Relaxed structures from a DFT study of the reaction N-H* + AlMe2(OiPr) → N-AlMe(OiPr)* + CH4 (first ligand exchange) on α-cristobalite SiO2(101) with 4.9 NH2 per nm²

They can include metastable forms and reference structures, such as a clean host or a free molecule. Learned potentials proposed many of the starting structures, and made any amorphous part.

A slab (AlC4H33N8O57Si32), relaxed in r2SCAN+rVV10 with the first 40 atoms held:
135
Lattice="12.8567 0 0 -2.0524 12.6918 0 0 0 25" pbc="T T F"
H 7.08 2.814 6
H 3.353 5.987 6
H -0.375 9.16 6
H 8.755 12.333 6
H 1.73 0.184 6.474
H 10.859 3.357 6.474
H 7.132 6.53 6.474
H 3.405 9.703 6.474
O 5.86 1.102 7.332
O 2.133 4.275 7.332
O 11.262 7.448 7.332
O 7.535 10.621 7.332
Si 6.589 2.542 7.355
Si 2.862 5.715 7.355
Si -0.866 8.888 7.355
Si 8.264 12.061 7.355
Si 2.254 0.294 7.843
O 9.266 0.518 7.774
Si 11.383 3.467 7.843
O 5.539 3.691 7.774
Si 7.656 6.64 7.843
O 1.812 6.864 7.774
Si 3.929 9.813 7.843
O 10.942 10.037 7.774
O 0 2.816 7.898
O 9.129 5.989 7.898
O 5.402 9.162 7.898
O 1.675 12.335 7.898
Si 5.232 0.017 8.345
O 2.383 1.84 8.29
Si 1.505 3.19 8.345
O 11.512 5.013 8.29
Si 10.634 6.363 8.345
O 7.785 8.186 8.29
Si 6.907 9.536 8.345
O 4.058 11.358 8.29
O 7.806 2.577 8.414
O 4.078 5.75 8.414
O 0.351 8.923 8.414
O 9.48 12.096 8.414
Si 9.103 1.721 8.85
O 10.408 2.673 8.867
Si 5.377 4.894 8.852
O 6.684 5.845 8.866
Si 1.647 8.065 8.852
O 2.954 9.017 8.864
Si 10.778 11.237 8.853
O -0.775 12.192 8.865
O 5.251 0.645 9.829
O 1.555 3.805 9.829
O 10.691 7 9.823
O 6.929 10.166 9.827
O 1.426 7.499 10.346
O 10.564 10.667 10.348
O 8.881 1.191 10.361
O 5.196 4.339 10.362
Si 4.636 0.435 11.303
Si 0.917 3.611 11.293
O 9.271 5.378 11.309
Si 10.063 6.806 11.285
O 5.503 8.559 11.345
Si 6.31 9.962 11.299
O 0.118 2.203 11.351
O 1.792 11.717 11.356
O 3.63 1.657 11.63
O -0.074 4.849 11.569
O 9.05 8.013 11.592
O 5.314 11.192 11.618
Si 9.446 1.342 11.867
Si 5.699 4.543 11.884
Si 1.965 7.673 11.862
Si -1.747 10.835 11.863
O 10.913 0.699 11.976
O 3.439 7.022 11.984
O -0.273 10.194 11.991
O 7.186 3.919 12.082
O 9.566 2.909 12.319
Si 8.73 4.283 12.346
O 5.81 6.094 12.321
O 2.095 9.229 12.287
O -1.628 12.397 12.281
O 5.832 0.463 12.391
Si 12.439 1.08 12.389
O 2.096 3.627 12.401
O 11.208 6.777 12.42
Si 4.943 7.469 12.404
O 7.499 9.976 12.39
Si 1.245 10.604 12.401
Si 3.41 2.765 12.8
Si -0.324 5.898 12.795
Si 8.798 9.093 12.798
Si 5.092 12.293 12.795
O 8.441 0.58 12.877
O 4.708 3.74 12.878
O 0.958 6.901 12.863
O 10.105 10.061 12.866
H 8.602 5.996 13.927
N -0.223 1.695 13.972
N 8.924 5.016 13.964
N 5.116 8.133 13.963
N 1.455 11.239 13.971
H 12.25 2.622 14.129
H 4.952 9.131 14.073
H 1.251 12.225 14.108
N -0.677 5.109 14.236
N 3.165 2.018 14.309
N 8.458 8.335 14.259
N 4.844 11.537 14.298
H 2.198 1.92 14.597
H 8.279 4.555 14.608
H 7.493 8.304 14.561
H 3.879 11.452 14.595
H 12.356 1.09 14.733
H 0.102 4.627 14.668
H 4.724 7.632 14.747
H 1.093 10.7 14.745
H 9.12 7.892 14.893
H -0.48 8.036 15.022
H 3.769 2.238 15.084
Al 10.592 5.111 15.146
H 5.465 11.73 15.068
H 11.076 9.175 15.407
H 10.214 2.618 15.707
O 10.202 6.672 15.824
C -1.052 8.482 15.837
C 10.383 3.53 16.293
H -0.369 9.05 16.474
C 11.094 7.406 16.65
H 11.269 3.341 16.909
H 9.542 3.618 16.988
H -0.997 6.728 17.064
H 9.545 8.683 17.418
C 10.308 8.003 17.806
H 9.808 7.216 18.372
H 10.959 8.561 18.482

A slab (AlC4H33N8O57Si32), relaxed in r2SCAN+rVV10 with the first 40 atoms held:
135
Lattice="12.8567 0 0 -2.0524 12.6918 0 0 0 25" pbc="T T F"
H 7.08 2.814 6
H 3.353 5.987 6
H -0.375 9.16 6
H 8.755 12.333 6
H 1.73 0.184 6.474
H 10.859 3.357 6.474
H 7.132 6.53 6.474
H 3.405 9.703 6.474
O 5.86 1.102 7.332
O 2.133 4.275 7.332
O 11.262 7.448 7.332
O 7.535 10.621 7.332
Si 6.589 2.542 7.355
Si 2.862 5.715 7.355
Si -0.866 8.888 7.355
Si 8.264 12.061 7.355
Si 2.254 0.295 7.843
O 9.267 0.518 7.774
Si 11.383 3.467 7.843
O 5.539 3.691 7.774
Si 7.656 6.64 7.843
O 1.812 6.864 7.774
Si 3.929 9.813 7.843
O 10.941 10.037 7.774
O 0 2.816 7.898
O 9.129 5.989 7.898
O 5.402 9.162 7.898
O 1.675 12.335 7.898
Si 5.232 0.017 8.345
O 2.383 1.84 8.29
Si 1.505 3.19 8.345
O 11.512 5.013 8.29
Si 10.634 6.363 8.345
O 7.785 8.186 8.29
Si 6.907 9.536 8.345
O 4.058 11.358 8.29
O 7.806 2.577 8.414
O 4.078 5.75 8.414
O 0.351 8.923 8.414
O 9.481 12.096 8.414
Si 5.377 4.897 8.844
Si 10.776 11.235 8.848
Si 9.107 1.722 8.854
O 10.409 2.676 8.865
O 6.684 5.845 8.866
Si 1.645 8.064 8.855
O 2.952 9.017 8.864
O -0.774 12.188 8.865
O 5.237 0.629 9.842
O 1.572 3.803 9.831
O 10.688 7.008 9.816
O 6.93 10.163 9.829
O 5.183 4.338 10.346
O 1.422 7.498 10.349
O 10.533 10.643 10.327
O 8.923 1.196 10.375
Si 4.634 0.392 11.318
O 0.18 2.145 11.31
Si 0.917 3.586 11.286
O 9.278 5.399 11.321
Si 10.073 6.824 11.285
O 5.48 8.572 11.342
Si 6.309 9.962 11.3
O 1.798 11.671 11.363
O -0.098 4.803 11.554
O 9.054 8.028 11.587
O 5.325 11.203 11.619
O 3.627 1.599 11.696
Si 11.1 10.82 11.831
Si 9.447 1.375 11.897
Si 5.692 4.56 11.861
Si 1.947 7.633 11.875
O -0.29 10.157 11.929
O 3.432 7.005 11.984
O 10.916 0.752 12.092
O 7.173 3.93 12.051
O -1.606 12.386 12.204
O 9.538 2.94 12.34
O 5.814 6.11 12.297
O 2.071 9.188 12.329
O 5.82 0.435 12.416
Si 12.474 1.075 12.394
O 2.084 3.62 12.417
Si 8.706 4.315 12.355
O 11.241 6.821 12.391
Si 4.93 7.473 12.398
O 7.488 9.967 12.401
Si 1.213 10.556 12.389
Si 3.405 2.768 12.793
O 4.684 3.768 12.841
Si -0.356 5.85 12.786
Si 8.801 9.097 12.798
Si 5.102 12.29 12.805
O 8.43 0.599 12.885
O 0.95 6.833 12.86
O 10.098 10.078 12.86
H 8.557 6.054 13.909
N -0.198 1.717 13.963
N 8.847 5.064 13.964
N 5.099 8.132 13.959
N 1.345 11.193 13.975
H 4.947 9.131 14.068
H 0.865 12.075 14.123
H -0.338 4.089 14.218
N -0.759 5.015 14.179
H 0.742 1.673 14.344
N 3.131 2.039 14.324
N 8.478 8.318 14.253
N 4.861 11.533 14.309
H 8.18 4.628 14.6
H 7.528 8.325 14.597
H 3.905 11.458 14.631
H 3.898 1.471 14.664
H 11.984 1.457 14.667
H 4.697 7.634 14.739
H 1.08 10.557 14.717
H 9.159 7.905 14.891
H -0.455 8.055 14.902
H 2.862 2.677 15.062
Al 10.542 5.091 15.121
H 5.509 11.68 15.066
H 11.151 9.19 15.435
H 10.006 2.63 15.645
O 10.267 6.684 15.784
C -0.962 8.466 15.777
C 10.244 3.512 16.253
H -0.225 8.991 16.393
C 11.224 7.36 16.584
H 11.126 3.253 16.848
H -0.849 6.652 16.904
H 9.419 3.634 16.963
H 9.76 8.621 17.527
C 10.534 7.908 17.822
H 10.059 7.1 18.381
H 11.242 8.417 18.479
